Relaxed crystal structures

MgPtSi (Pnma), relaxed in r2SCAN+rVV10:
{"group": "Pnma", "cell": {"a": 6.511, "b": 4.065, "c": 7.198}, "sites": [["Mg", "4c", 0.0074, 0.25, 0.1815], ["Pt", "4c", 0.1745, 0.25, 0.5656], ["Si", "4c", 0.2979, 0.25, 0.8804]]}

CaNiSi (Pnma), relaxed in r2SCAN+rVV10:
{"group": "Pnma", "cell": {"a": 7.001, "b": 4.258, "c": 6.748}, "sites": [["Ca", "4c", -0.014, 0.25, 0.1795], ["Ni", "4c", 0.1567, 0.25, 0.5814], ["Si", "4c", 0.3186, 0.25, 0.8989]]}

CaNiSi (Pnma), no spin, relaxed in r2SCAN+rVV10:
{"group": "Pnma", "cell": {"a": 5.297, "b": 4.024, "c": 10.685}, "sites": [["Ca", "4c", 0.6186, 0.25, 0.1426], ["Ni", "4c", 0.1031, 0.25, 0.0491], ["Si", "4c", -0.131, 0.25, 0.8678]]}

BaNiSi (Pnma), relaxed in r2SCAN+rVV10:
{"group": "Pnma", "cell": {"a": 5.971, "b": 4.093, "c": 11.895}, "sites": [["Ba", "4c", 0.6145, 0.25, 0.1501], ["Ni", "4c", 0.0958, 0.25, 0.042], ["Si", "4c", 0.8782, 0.25, 0.8859]]}

KPtSi (Pnma), relaxed in r2SCAN+rVV10:
{"group": "Pnma", "cell": {"a": 6.274, "b": 4.386, "c": 12.053}, "sites": [["K", "4c", 0.5991, 0.25, 0.1486], ["Pt", "4c", 0.0853, 0.25, 0.055], ["Si", "4c", 0.876, 0.25, 0.8893]]}

CaPtSi (Pnma), relaxed in r2SCAN+rVV10:
{"group": "Pnma", "cell": {"a": 7.121, "b": 4.344, "c": 7.152}, "sites": [["Ca", "4c", -0.0061, 0.25, 0.1874], ["Pt", "4c", 0.19, 0.25, 0.5978], ["Si", "4c", 0.3266, 0.25, 0.9177]]}

NaPtSi (Pnma), relaxed in r2SCAN+rVV10:
{"group": "Pnma", "cell": {"a": 7.315, "b": 4.16, "c": 6.62}, "sites": [["Na", "4c", -0.0047, 0.25, 0.1509], ["Pt", "4c", 0.1424, 0.25, 0.5723], ["Si", "4c", 0.3129, 0.25, 0.8807]]}

KPtSi (Pnma), relaxed in PBEsol:
{"group": "Pnma", "cell": {"a": 6.29, "b": 4.388, "c": 12.076}, "sites": [["K", "4c", 0.5956, 0.25, 0.1483], ["Pt", "4c", 0.0813, 0.25, 0.0562], ["Si", "4c", 0.881, 0.25, 0.8881]]}

SrNiSi (Pnma), relaxed in r2SCAN+rVV10:
{"group": "Pnma", "cell": {"a": 5.672, "b": 4.063, "c": 11.281}, "sites": [["Sr", "4c", 0.6171, 0.25, 0.1457], ["Ni", "4c", 0.0996, 0.25, 0.0455], ["Si", "4c", 0.873, 0.25, 0.8781]]}
